Relaxed structures from a DFT study of a free-standing 1.04 nm thick (100) film of RuAl (Pm-3m); 7 atomic layers, both faces Al-terminated, with 5.6 O atoms/nm² adsorbed in an ordered layer on the top face

They can include metastable forms, forms that only their symmetry keeps from distorting, and reference structures, such as a clean host or a free molecule. Many lattices were held, and may come from another functional.

A film (8 Al, 1 O and 6 Ru atoms), relaxed in PBEsol:
15
Lattice="2.983 2.983 0 -2.983 2.983 0 0 0 23.9" pbc="T T F"
Al -1.43 4.382 7.726
Al 1.553 4.376 7.726
Ru 0.058 2.887 8.953
Ru 0.063 5.87 8.966
Al -1.433 4.383 10.523
Al 1.55 4.376 10.523
Ru 0.048 2.889 11.996
Ru 0.063 5.872 11.979
Al -1.429 4.399 13.448
Al 1.554 4.363 13.448
Ru 0.031 2.89 14.905
Ru -2.876 2.89 15.01
Al 1.506 4.29 16.361
Al -1.477 4.475 16.362
O 0.684 2.892 17.242

A film (8 Al, 1 O and 6 Ru atoms), relaxed in r2SCAN:
15
Lattice="2.983 2.983 0 -2.983 2.983 0 0 0 23.9" pbc="T T F"
Al -1.491 1.522 7.664
Al 1.486 1.522 7.664
Ru -0.003 0.027 8.876
Ru -0.003 3.014 8.889
Al -1.493 1.52 10.456
Al 1.488 1.52 10.456
Ru -0.003 0.021 11.933
Ru -0.003 3.013 11.918
Al -1.478 1.527 13.395
Al 1.473 1.527 13.395
Ru -0.003 0.004 14.864
Ru -0.003 3.065 14.96
Al -1.394 1.473 16.31
Al 1.389 1.473 16.31
O -0.003 0.728 17.22
